Relaxed structures from a DFT study of these cases:
- MoO2Cl2 adsorbed on a full inhibitor layer of methanesulfonic acid (bound by MeSO3H → CH3SO3* + ½ H2; 5.9 per nm²) on bare Mo(110)
- the reaction MoO2Cl2 → MoO2Cl* + Cl* at a full inhibitor layer of methanesulfonic acid (bound by MeSO3H → CH3SO3* + ½ H2; 5.9 per nm²) on bare Mo(110)
- the reaction MoO2Cl2 → MoOCl2* + O* at a full inhibitor layer of methanesulfonic acid (bound by MeSO3H → CH3SO3* + ½ H2; 5.9 per nm²) on bare Mo(110)
- the reaction [CH3O3S]* + MoO2Cl2 → Cl* + [CH3O3S]MoO2Cl* at a full inhibitor layer of methanesulfonic acid (bound by MeSO3H → CH3SO3* + ½ H2; 5.9 per nm²) on bare Mo(110)
- MoO2Cl2 adsorbed on a full inhibitor layer of methanesulfonic acid (bound by MeSO3H → CH3SO3* + ½ H2; 5.9 per nm²), less one molecule per cell, on bare Mo(110)
- the reaction MoO2Cl2 → MoO2Cl* + Cl* at a full inhibitor layer of methanesulfonic acid (bound by MeSO3H → CH3SO3* + ½ H2; 5.9 per nm²), less one molecule per cell, on bare Mo(110)

They can include metastable forms and reference structures, such as a clean host or a free molecule. Learned potentials proposed many of the starting structures, and made any amorphous part.

A slab (C9H27Mo88O27S9), relaxed in r2SCAN+rVV10 with the first 44 atoms held:
160
Lattice="12.9631 0 0 -6.1003 11.8623 0 0 0 25" pbc="T T F"
Mo 6.482 0 6
Mo 9.15 0.539 6
Mo 11.819 1.078 6
Mo 1.525 1.618 6
Mo 4.194 2.157 6
Mo 6.863 2.696 6
Mo 9.532 3.235 6
Mo -0.762 3.774 6
Mo 1.906 4.314 6
Mo 4.575 4.853 6
Mo 7.244 5.392 6
Mo -3.05 5.931 6
Mo -0.381 6.47 6
Mo 2.288 7.01 6
Mo 4.957 7.549 6
Mo 7.625 8.088 6
Mo -2.669 8.627 6
Mo 0 9.166 6
Mo 2.669 9.706 6
Mo 5.338 10.245 6
Mo -4.957 10.784 6
Mo -2.288 11.323 6
Mo 0 0 8.223
Mo 2.669 0.539 8.223
Mo 5.338 1.078 8.223
Mo 8.007 1.618 8.223
Mo 10.676 2.157 8.223
Mo 0.381 2.696 8.223
Mo 3.05 3.235 8.223
Mo 5.719 3.774 8.223
Mo 8.388 4.314 8.223
Mo -1.906 4.853 8.223
Mo 0.763 5.392 8.223
Mo 3.431 5.931 8.223
Mo 6.1 6.47 8.223
Mo 8.769 7.01 8.223
Mo -1.525 7.549 8.223
Mo 1.144 8.088 8.223
Mo 3.813 8.627 8.223
Mo 6.482 9.166 8.223
Mo -3.813 9.706 8.223
Mo -1.144 10.245 8.223
Mo 1.525 10.784 8.223
Mo 4.194 11.323 8.223
Mo 9.154 0.527 10.448
Mo 4.191 2.173 10.438
Mo 9.533 3.235 10.447
Mo 4.567 4.84 10.444
Mo 7.235 5.382 10.429
Mo -3.039 5.955 10.443
Mo -2.653 8.621 10.423
Mo 6.482 0.002 10.461
Mo 11.806 1.06 10.462
Mo 1.531 1.624 10.452
Mo 6.862 2.695 10.461
Mo -0.774 3.766 10.454
Mo 1.904 4.314 10.459
Mo -0.374 6.471 10.465
Mo 2.295 7.023 10.453
Mo 4.962 7.552 10.457
Mo 7.628 8.089 10.454
Mo -0.009 9.153 10.459
Mo 2.678 9.723 10.458
Mo 5.341 10.251 10.452
Mo -4.965 10.781 10.467
Mo -2.291 11.322 10.45
Mo 0.771 5.39 12.548
Mo 8.791 7.024 12.525
Mo 2.729 0.581 12.579
Mo 5.35 1.074 12.614
Mo 7.985 1.652 12.609
Mo 10.621 2.119 12.596
Mo 0.398 2.695 12.593
Mo 5.729 3.747 12.628
Mo 8.438 4.373 12.571
Mo -1.847 4.856 12.61
Mo 3.394 5.923 12.595
Mo 6.091 6.453 12.604
Mo 1.147 8.057 12.618
Mo 3.846 8.69 12.584
Mo -3.844 9.696 12.609
Mo -1.201 10.181 12.582
Mo 1.507 10.829 12.618
Mo 6.853 11.813 12.634
Mo 3.042 3.253 12.744
Mo 6.494 9.136 12.657
Mo -1.535 7.536 12.789
Mo 4.171 11.341 12.798
O 7.899 1.951 14.749
O -1.409 4.634 14.731
O 3.244 6.165 14.714
O 6.006 6.528 14.745
O 3.758 8.534 14.744
O -3.986 9.932 14.727
O 1.187 11.003 14.748
O 2.691 0.429 14.754
O 5.467 0.823 14.781
O 10.716 2.346 14.75
O 0.147 2.728 14.752
O 3.027 3.244 14.811
O 6.068 3.611 14.811
O 8.398 4.336 14.766
O 1.435 7.835 14.795
O 6.426 8.931 14.785
O -1.135 10.306 14.763
O -5.756 11.661 14.816
H 8.777 7.337 14.905
O -1.522 7.468 14.879
O 4.037 11.38 14.873
S -1.167 3.246 15.194
S 7.457 3.283 15.199
S 2.819 7.499 15.206
S -4.378 11.281 15.204
S -0.18 11.337 15.196
S 6.523 7.662 15.558
C 8.195 7.31 15.835
S 2.581 3.535 16.221
O 1.605 4.609 16.28
H 8.258 6.318 16.264
H 4.49 4.923 16.422
S -1.734 7.419 16.38
S 3.743 11.423 16.362
H 8.606 8.054 16.509
H 0.316 6.337 16.681
H 12.088 0.057 16.805
O 9.424 0.873 16.806
O -2.474 6.239 16.766
H 5.671 10.158 16.768
O 2.874 10.346 16.778
O 2.198 2.332 16.924
C -1.192 3.285 16.941
C 7.524 3.259 16.948
C 2.919 7.398 16.944
O 5.912 7.758 16.858
H 0.435 8.115 16.885
O -2.248 8.681 16.875
C -4.29 11.166 16.945
C -0.142 11.358 16.947
H 4.745 3.262 17.023
C 4.063 4.106 16.999
C -0.149 7.228 17.095
C 5.311 11.126 17.106
H 8.548 3.013 17.219
H -1.937 4.031 17.216
H 2.344 6.528 17.243
H 3.979 7.283 17.16
H -3.306 10.753 17.163
H 0.786 11.848 17.241
H 5.071 0.029 17.284
H 11.497 2.289 17.283
H 6.856 2.478 17.303
H -0.198 3.585 17.267
H 7.218 4.239 17.312
H -0.157 10.327 17.292
H -5.057 10.464 17.267
H 1.671 0.301 17.354
H 2.563 8.337 17.355
H 3.797 4.415 18.009
H -0.323 7.115 18.165
H 5.146 11.127 18.182

A slab (C8Cl2H24Mo89O26S8), relaxed in r2SCAN+rVV10 with the first 44 atoms held:
157
Lattice="12.9631 0 0 -6.1003 11.8623 0 0 0 27.5" pbc="T T F"
Mo 6.482 0 6
Mo 9.15 0.539 6
Mo 11.819 1.078 6
Mo 1.525 1.618 6
Mo 4.194 2.157 6
Mo 6.863 2.696 6
Mo 9.532 3.235 6
Mo -0.762 3.774 6
Mo 1.906 4.314 6
Mo 4.575 4.853 6
Mo 7.244 5.392 6
Mo -3.05 5.931 6
Mo -0.381 6.47 6
Mo 2.288 7.01 6
Mo 4.957 7.549 6
Mo 7.625 8.088 6
Mo -2.669 8.627 6
Mo 0 9.166 6
Mo 2.669 9.706 6
Mo 5.338 10.245 6
Mo -4.957 10.784 6
Mo -2.288 11.323 6
Mo 0 0 8.223
Mo 2.669 0.539 8.223
Mo 5.338 1.078 8.223
Mo 8.007 1.618 8.223
Mo 10.676 2.157 8.223
Mo 0.381 2.696 8.223
Mo 3.05 3.235 8.223
Mo 5.719 3.774 8.223
Mo 8.388 4.314 8.223
Mo -1.906 4.853 8.223
Mo 0.763 5.392 8.223
Mo 3.431 5.931 8.223
Mo 6.1 6.47 8.223
Mo 8.769 7.01 8.223
Mo -1.525 7.549 8.223
Mo 1.144 8.088 8.223
Mo 3.813 8.627 8.223
Mo 6.482 9.166 8.223
Mo -3.813 9.706 8.223
Mo -1.144 10.245 8.223
Mo 1.525 10.784 8.223
Mo 4.194 11.323 8.223
Mo 1.523 1.614 10.449
Mo 4.203 2.161 10.425
Mo 4.559 4.85 10.423
Mo 7.242 5.393 10.445
Mo 4.951 7.55 10.44
Mo -2.666 8.611 10.439
Mo 2.678 9.719 10.449
Mo 5.341 10.261 10.437
Mo -2.282 11.321 10.443
Mo 9.162 0.546 10.457
Mo 11.807 1.075 10.456
Mo 6.861 2.701 10.462
Mo 9.54 3.241 10.464
Mo -0.772 3.768 10.467
Mo 1.903 4.311 10.468
Mo -3.036 5.93 10.452
Mo -0.387 6.462 10.464
Mo 2.274 7.011 10.473
Mo 7.625 8.087 10.45
Mo -0.003 9.154 10.457
Mo -4.957 10.785 10.455
Mo 0.391 11.861 10.467
Mo 2.729 0.578 12.582
Mo 5.35 1.036 12.625
Mo 7.976 1.678 12.605
Mo 0.349 2.619 12.598
Mo 3.077 3.256 12.614
Mo 5.685 3.757 12.615
Mo 8.414 4.387 12.601
Mo 0.783 5.334 12.63
Mo 3.412 5.968 12.624
Mo 6.034 6.426 12.576
Mo 8.729 7.051 12.604
Mo 1.135 8.055 12.625
Mo 3.856 8.695 12.573
Mo 6.485 9.156 12.6
Mo -3.806 9.713 12.59
Mo -1.171 10.181 12.593
Mo 1.543 10.82 12.612
Mo -6.066 11.806 12.627
Mo 10.662 2.161 12.689
Mo -1.902 4.858 12.685
Mo -1.54 7.536 12.678
Mo 4.205 11.349 12.694
O 7.743 1.979 14.72
O 8.407 7.234 14.732
O 2.691 0.47 14.816
O 5.484 0.722 14.824
O 0.531 2.614 14.808
O 2.864 3.374 14.8
O 5.905 3.623 14.776
O 8.239 4.35 14.803
O 0.997 4.993 14.819
O 3.312 6.29 14.841
O 6.084 6.52 14.796
O -1.895 7.447 14.831
O 1.481 7.967 14.835
O 3.814 8.68 14.771
O 6.585 8.903 14.776
O -3.865 9.931 14.766
O -1.044 10.195 14.813
O 1.276 10.956 14.779
O -5.72 11.574 14.808
O 10.467 2.048 14.858
O -1.792 5.027 14.922
O 4.415 11.492 14.854
S 7.288 3.297 15.198
S 1.48 3.661 15.219
S 2.875 7.645 15.219
S 7.047 7.562 15.191
S -4.335 11.257 15.204
S -0.104 11.255 15.218
S 10.347 0.834 15.716
S -1.875 6.265 15.723
H 0.385 6.674 16.026
H -0.36 1.181 16.298
O 9.19 0.764 16.569
O -2.98 6.229 16.686
C -0.44 6.514 16.7
C 11.698 0.958 16.846
C 7.25 3.204 16.938
C 7.125 7.603 16.936
C 1.519 3.628 16.977
C 2.915 7.705 16.978
C -4.319 11.162 16.962
C -0.015 11.256 16.972
H 6.51 2.449 17.195
H 8.007 8.18 17.212
H 0.852 11.859 17.243
H 1.991 2.69 17.265
H 8.241 2.915 17.281
H 6.975 4.178 17.331
H 2.127 4.464 17.317
H 7.247 6.588 17.308
H -0.66 7.412 17.278
H 3.903 7.381 17.295
H 6.212 8.066 17.306
H 2.727 8.736 17.273
H 0.114 10.225 17.296
H -5.124 10.497 17.266
H -3.358 10.746 17.261
H 11.763 0.017 17.389
H 1.627 0.294 17.375
H 0.501 3.688 17.359
H -0.308 5.665 17.363
H 2.149 7.043 17.376
H -0.94 11.669 17.368
H 11.426 1.77 17.521
O -1.844 4.632 18.616
O 8.354 5.378 18.742
Cl -2.57 8.188 18.933
Mo -2.99 5.85 18.972
Cl -2.873 5.805 21.26

A slab (C8Cl2H24Mo89O26S8), relaxed in r2SCAN+rVV10 with the first 44 atoms held:
157
Lattice="12.9631 0 0 -6.1003 11.8623 0 0 0 27.5" pbc="T T F"
Mo 6.482 0 6
Mo 9.15 0.539 6
Mo 11.819 1.078 6
Mo 1.525 1.618 6
Mo 4.194 2.157 6
Mo 6.863 2.696 6
Mo 9.532 3.235 6
Mo -0.762 3.774 6
Mo 1.906 4.314 6
Mo 4.575 4.853 6
Mo 7.244 5.392 6
Mo -3.05 5.931 6
Mo -0.381 6.47 6
Mo 2.288 7.01 6
Mo 4.957 7.549 6
Mo 7.625 8.088 6
Mo -2.669 8.627 6
Mo 0 9.166 6
Mo 2.669 9.706 6
Mo 5.338 10.245 6
Mo -4.957 10.784 6
Mo -2.288 11.323 6
Mo 0 0 8.223
Mo 2.669 0.539 8.223
Mo 5.338 1.078 8.223
Mo 8.007 1.618 8.223
Mo 10.676 2.157 8.223
Mo 0.381 2.696 8.223
Mo 3.05 3.235 8.223
Mo 5.719 3.774 8.223
Mo 8.388 4.314 8.223
Mo -1.906 4.853 8.223
Mo 0.763 5.392 8.223
Mo 3.431 5.931 8.223
Mo 6.1 6.47 8.223
Mo 8.769 7.01 8.223
Mo -1.525 7.549 8.223
Mo 1.144 8.088 8.223
Mo 3.813 8.627 8.223
Mo 6.482 9.166 8.223
Mo -3.813 9.706 8.223
Mo -1.144 10.245 8.223
Mo 1.525 10.784 8.223
Mo 4.194 11.323 8.223
Mo 1.523 1.614 10.448
Mo 4.204 2.161 10.422
Mo 4.56 4.85 10.423
Mo 7.242 5.395 10.441
Mo -3.032 5.933 10.449
Mo 4.95 7.55 10.439
Mo 7.623 8.09 10.449
Mo -2.666 8.614 10.435
Mo 5.338 10.26 10.44
Mo -2.281 11.321 10.443
Mo 9.16 0.547 10.458
Mo 11.807 1.074 10.457
Mo 6.862 2.7 10.462
Mo 9.544 3.242 10.463
Mo -0.77 3.766 10.467
Mo 1.905 4.311 10.467
Mo -0.387 6.461 10.466
Mo 2.275 7.011 10.474
Mo -0.005 9.152 10.457
Mo 2.677 9.717 10.45
Mo -4.959 10.785 10.455
Mo 0.391 11.86 10.467
Mo 2.73 0.578 12.579
Mo 5.355 1.039 12.622
Mo 7.978 1.68 12.607
Mo 0.353 2.618 12.599
Mo 3.08 3.254 12.608
Mo 5.689 3.757 12.615
Mo 8.417 4.39 12.588
Mo 0.786 5.33 12.625
Mo 3.415 5.972 12.628
Mo 6.036 6.425 12.576
Mo 8.731 7.059 12.591
Mo 1.13 8.052 12.627
Mo 3.846 8.692 12.582
Mo 6.475 9.156 12.602
Mo -3.805 9.713 12.588
Mo -1.174 10.18 12.597
Mo 1.541 10.818 12.612
Mo -6.065 11.806 12.628
Mo 10.669 2.159 12.69
Mo -1.9 4.856 12.699
Mo -1.535 7.53 12.696
Mo 4.2 11.349 12.693
O 7.761 1.995 14.739
O 8.414 7.265 14.694
O 2.696 0.471 14.799
O 5.493 0.737 14.805
O 0.546 2.617 14.818
O 2.88 3.377 14.786
O 5.918 3.633 14.791
O 8.252 4.37 14.775
O 1.008 4.998 14.816
O 6.105 6.507 14.792
O -1.805 7.418 14.82
O 1.435 7.924 14.845
O 3.761 8.684 14.774
O 6.567 8.898 14.794
O -3.864 9.932 14.758
O -1.045 10.214 14.812
O 1.277 10.962 14.772
O -5.714 11.575 14.807
O 10.493 2.038 14.871
O -1.782 5.002 14.884
O 3.308 6.289 14.85
O 4.391 11.48 14.853
S 7.309 3.321 15.19
S 1.499 3.667 15.211
S 2.835 7.636 15.226
S 7.058 7.56 15.184
S -4.327 11.26 15.203
S -0.102 11.271 15.216
S 10.355 0.821 15.72
S -1.936 6.23 15.719
H -0.35 1.173 16.303
H 0.347 6.376 16.273
O 9.205 0.777 16.586
O -3.086 6.207 16.579
C 11.72 0.889 16.842
C -0.579 6.392 16.83
C 7.317 3.283 16.941
C 7.183 7.562 16.926
C 1.57 3.646 16.968
C 2.878 7.713 16.984
C -4.279 11.174 16.955
C -0.001 11.3 16.965
H 6.974 0.039 17.212
H 7.48 6.565 17.242
H 7.971 8.257 17.203
H -3.303 10.769 17.228
H 6.612 2.517 17.256
H 2.034 2.704 17.257
H 8.326 3.039 17.261
H 7.006 4.264 17.291
H 2.191 4.479 17.29
H -0.742 7.354 17.317
H 3.867 7.394 17.306
H 6.23 7.872 17.347
H 2.692 8.748 17.265
H 0.106 10.275 17.311
H -5.062 10.5 17.294
H 5.714 11.773 17.309
H 1.667 0.306 17.366
H 0.561 3.725 17.363
H 2.109 7.061 17.392
H -0.922 11.723 17.36
H 11.44 1.635 17.585
H -0.657 5.594 17.565
O -1.812 9.144 18.332
O -4.436 8.961 19.391
Mo -2.783 8.629 19.642
Cl -2.422 6.416 20.103
Cl -2.066 9.663 21.545

A slab (C8Cl2H24Mo89O26S8, net moment 0.6 μB), relaxed in r2SCAN+rVV10 with the first 44 atoms held:
157
Lattice="12.9631 0 0 -6.1003 11.8623 0 0 0 27.5" pbc="T T F"
Mo 6.482 0 6
Mo 9.15 0.539 6
Mo 11.819 1.078 6
Mo 1.525 1.618 6
Mo 4.194 2.157 6
Mo 6.863 2.696 6
Mo 9.532 3.235 6
Mo -0.762 3.774 6
Mo 1.906 4.314 6
Mo 4.575 4.853 6
Mo 7.244 5.392 6
Mo -3.05 5.931 6
Mo -0.381 6.47 6
Mo 2.288 7.01 6
Mo 4.957 7.549 6
Mo 7.625 8.088 6
Mo -2.669 8.627 6
Mo 0 9.166 6
Mo 2.669 9.706 6
Mo 5.338 10.245 6
Mo -4.957 10.784 6
Mo -2.288 11.323 6
Mo 0 0 8.223
Mo 2.669 0.539 8.223
Mo 5.338 1.078 8.223
Mo 8.007 1.618 8.223
Mo 10.676 2.157 8.223
Mo 0.381 2.696 8.223
Mo 3.05 3.235 8.223
Mo 5.719 3.774 8.223
Mo 8.388 4.314 8.223
Mo -1.906 4.853 8.223
Mo 0.763 5.392 8.223
Mo 3.431 5.931 8.223
Mo 6.1 6.47 8.223
Mo 8.769 7.01 8.223
Mo -1.525 7.549 8.223
Mo 1.144 8.088 8.223
Mo 3.813 8.627 8.223
Mo 6.482 9.166 8.223
Mo -3.813 9.706 8.223
Mo -1.144 10.245 8.223
Mo 1.525 10.784 8.223
Mo 4.194 11.323 8.223
Mo 1.524 1.614 10.449
Mo 4.203 2.161 10.425
Mo 4.558 4.85 10.423
Mo 7.241 5.394 10.444
Mo 4.952 7.55 10.438
Mo 7.625 8.088 10.45
Mo -2.666 8.612 10.437
Mo 5.34 10.261 10.438
Mo -2.282 11.321 10.443
Mo 9.162 0.545 10.457
Mo 11.807 1.075 10.456
Mo 6.861 2.7 10.462
Mo 9.541 3.242 10.463
Mo -0.771 3.768 10.466
Mo 1.904 4.311 10.469
Mo -3.035 5.931 10.451
Mo -0.387 6.462 10.463
Mo 2.275 7.012 10.473
Mo -0.003 9.154 10.456
Mo 2.679 9.719 10.45
Mo -4.958 10.784 10.455
Mo 0.39 11.861 10.467
Mo 2.728 0.579 12.582
Mo 5.35 1.036 12.625
Mo 7.975 1.677 12.603
Mo 0.348 2.621 12.597
Mo 3.076 3.256 12.618
Mo 5.685 3.757 12.614
Mo 8.415 4.387 12.6
Mo 0.785 5.335 12.628
Mo 3.413 5.97 12.626
Mo 6.036 6.425 12.578
Mo 8.729 7.051 12.6
Mo 1.135 8.055 12.625
Mo 3.857 8.695 12.577
Mo 6.484 9.154 12.602
Mo -3.807 9.713 12.59
Mo -1.172 10.181 12.593
Mo 1.543 10.82 12.613
Mo -6.066 11.807 12.626
Mo 10.662 2.162 12.688
Mo -1.903 4.858 12.688
Mo -1.539 7.536 12.68
Mo 4.206 11.349 12.698
O 7.741 1.976 14.713
O 8.412 7.236 14.718
O 2.688 0.471 14.815
O 5.481 0.721 14.822
O 10.46 2.052 14.847
O 0.523 2.619 14.8
O 2.855 3.374 14.806
O 5.905 3.621 14.768
O 8.239 4.345 14.8
O 0.996 4.999 14.813
O 3.311 6.291 14.837
O 6.092 6.517 14.798
O -1.885 7.443 14.816
O 1.478 7.966 14.833
O 3.806 8.685 14.776
O 6.588 8.899 14.777
O -3.867 9.932 14.765
O -1.046 10.195 14.81
O 1.272 10.954 14.779
O -5.722 11.575 14.806
O -1.78 5.025 14.901
O 4.423 11.497 14.855
S 7.287 3.294 15.196
S 1.471 3.666 15.221
S 2.87 7.645 15.22
S 7.056 7.559 15.193
S -4.337 11.258 15.205
S -0.108 11.255 15.218
S 10.346 0.842 15.714
S -1.881 6.26 15.714
H 0.38 6.663 16.039
H -0.362 1.181 16.296
O 9.186 0.765 16.559
O -2.993 6.219 16.658
C -0.456 6.511 16.703
C 11.69 0.991 16.846
C 7.243 3.195 16.934
C 7.157 7.597 16.935
C 1.486 3.632 16.978
C 2.909 7.699 16.979
C -4.326 11.165 16.961
C -0.023 11.255 16.972
H 6.491 2.449 17.185
H 8.036 8.185 17.197
H 0.845 11.854 17.245
H 1.958 2.698 17.273
H 8.228 2.893 17.28
H 0.46 3.688 17.343
H 6.984 4.171 17.333
H 2.081 4.473 17.329
H 7.305 6.583 17.305
H -0.684 7.411 17.274
H 3.899 7.376 17.295
H 6.244 8.045 17.321
H 2.719 8.729 17.278
H 0.102 10.223 17.296
H -5.139 10.508 17.264
H -3.37 10.742 17.266
H 11.737 0.076 17.432
H 1.626 0.299 17.371
H -0.342 5.667 17.375
H 2.145 7.034 17.375
H -0.947 11.671 17.365
H 11.423 1.836 17.483
O -1.843 4.534 18.546
O 8.329 5.344 18.724
Mo 9.971 5.73 18.994
Cl -2.53 8.059 19.053
Cl 10.086 5.538 21.277

A slab (C8Cl2H24Mo89O26S8), relaxed in r2SCAN+rVV10 with the first 44 atoms held:
157
Lattice="12.9631 0 0 -6.1003 11.8623 0 0 0 27.5" pbc="T T F"
Mo 6.482 0 6
Mo 9.15 0.539 6
Mo 11.819 1.078 6
Mo 1.525 1.618 6
Mo 4.194 2.157 6
Mo 6.863 2.696 6
Mo 9.532 3.235 6
Mo -0.762 3.774 6
Mo 1.906 4.314 6
Mo 4.575 4.853 6
Mo 7.244 5.392 6
Mo -3.05 5.931 6
Mo -0.381 6.47 6
Mo 2.288 7.01 6
Mo 4.957 7.549 6
Mo 7.625 8.088 6
Mo -2.669 8.627 6
Mo 0 9.166 6
Mo 2.669 9.706 6
Mo 5.338 10.245 6
Mo -4.957 10.784 6
Mo -2.288 11.323 6
Mo 0 0 8.223
Mo 2.669 0.539 8.223
Mo 5.338 1.078 8.223
Mo 8.007 1.618 8.223
Mo 10.676 2.157 8.223
Mo 0.381 2.696 8.223
Mo 3.05 3.235 8.223
Mo 5.719 3.774 8.223
Mo 8.388 4.314 8.223
Mo -1.906 4.853 8.223
Mo 0.763 5.392 8.223
Mo 3.431 5.931 8.223
Mo 6.1 6.47 8.223
Mo 8.769 7.01 8.223
Mo -1.525 7.549 8.223
Mo 1.144 8.088 8.223
Mo 3.813 8.627 8.223
Mo 6.482 9.166 8.223
Mo -3.813 9.706 8.223
Mo -1.144 10.245 8.223
Mo 1.525 10.784 8.223
Mo 4.194 11.323 8.223
Mo 1.517 1.61 10.428
Mo 4.193 2.164 10.422
Mo 4.57 4.859 10.432
Mo 7.251 5.402 10.438
Mo -3.03 5.948 10.431
Mo 4.955 7.556 10.444
Mo -2.662 8.614 10.443
Mo -2.284 11.319 10.44
Mo 9.157 0.533 10.453
Mo 11.805 1.074 10.468
Mo 6.866 2.7 10.455
Mo 9.539 3.234 10.45
Mo -0.765 3.764 10.474
Mo 1.895 4.309 10.455
Mo -0.378 6.472 10.478
Mo 2.283 7.017 10.467
Mo 7.628 8.094 10.458
Mo -0.004 9.146 10.477
Mo 2.67 9.704 10.46
Mo 5.332 10.247 10.452
Mo -4.964 10.786 10.459
Mo 0.387 11.86 10.462
Mo 2.719 0.604 12.578
Mo 5.336 1.072 12.596
Mo 8 1.66 12.605
Mo 0.368 2.681 12.615
Mo 3.022 3.226 12.565
Mo 5.745 3.745 12.589
Mo 8.435 4.386 12.578
Mo -1.892 4.824 12.603
Mo 0.77 5.437 12.635
Mo 3.454 5.901 12.582
Mo 6.064 6.43 12.583
Mo 8.771 7.056 12.618
Mo 3.835 8.613 12.622
Mo 6.487 9.135 12.623
Mo -3.83 9.739 12.597
Mo -1.185 10.195 12.595
Mo 1.514 10.834 12.619
Mo -6.079 11.835 12.62
Mo 10.641 2.103 12.673
Mo 1.153 8.076 12.67
Mo 4.198 11.299 12.678
Mo -1.559 7.547 12.779
O 5.445 0.853 14.749
O 7.815 1.986 14.738
O -1.745 4.47 14.716
O 8.464 7.23 14.734
O -3.915 10.02 14.731
O 2.681 0.547 14.763
O 0.186 2.897 14.792
O 6.012 3.647 14.766
O 8.347 4.357 14.758
Cl 3.307 4.492 14.755
O 6.15 6.478 14.795
O 3.847 8.388 14.778
O 6.607 8.867 14.819
O -1.096 10.326 14.8
O 1.214 11.079 14.791
O -5.738 11.675 14.8
O 10.515 1.877 14.916
O 0.522 5.304 14.897
O -1.657 7.526 14.869
O 1.422 8.236 14.887
O 4.298 11.326 14.859
S 7.39 3.323 15.19
S -0.39 4.196 15.235
S 7.099 7.527 15.216
S -4.348 11.349 15.191
S -0.171 11.396 15.203
S 2.682 8.128 15.64
S 10.314 0.663 15.74
S -1.995 7.527 16.343
O 2.792 6.87 16.369
H -0.424 1.051 16.466
H 2.561 10.332 16.453
O 9.154 0.666 16.597
O -2.644 6.301 16.748
H 0.215 6.748 16.813
O -2.659 8.74 16.772
C 11.661 0.585 16.894
C 7.383 3.319 16.936
H 0.046 8.509 16.854
C 2.723 9.354 16.895
C -4.258 11.308 16.94
C -0.58 4.054 16.965
C 7.229 7.514 16.957
C -0.162 11.493 16.956
H -1.235 3.199 17.11
Mo 3.469 4.907 17.131
C -0.416 7.571 17.138
H 5.741 11.394 17.097
H 6.871 0.117 17.241
H 7.613 6.536 17.238
H 7.972 8.268 17.215
H -3.293 10.865 17.18
H 5.076 0.225 17.253
H 1.754 0.464 17.312
H 6.722 2.52 17.263
H 8.405 3.159 17.27
H 6.979 4.278 17.261
H -1.084 4.952 17.313
H 3.716 9.29 17.338
H -5.052 10.665 17.312
H 0.395 3.916 17.429
H 6.245 7.684 17.386
H -0.228 10.486 17.362
Cl 3.87 2.628 17.492
H 1.972 9.102 17.641
O 4.913 5.587 17.732
H 11.323 1.088 17.797
O 2.135 5.024 18.188
H -0.603 7.529 18.211
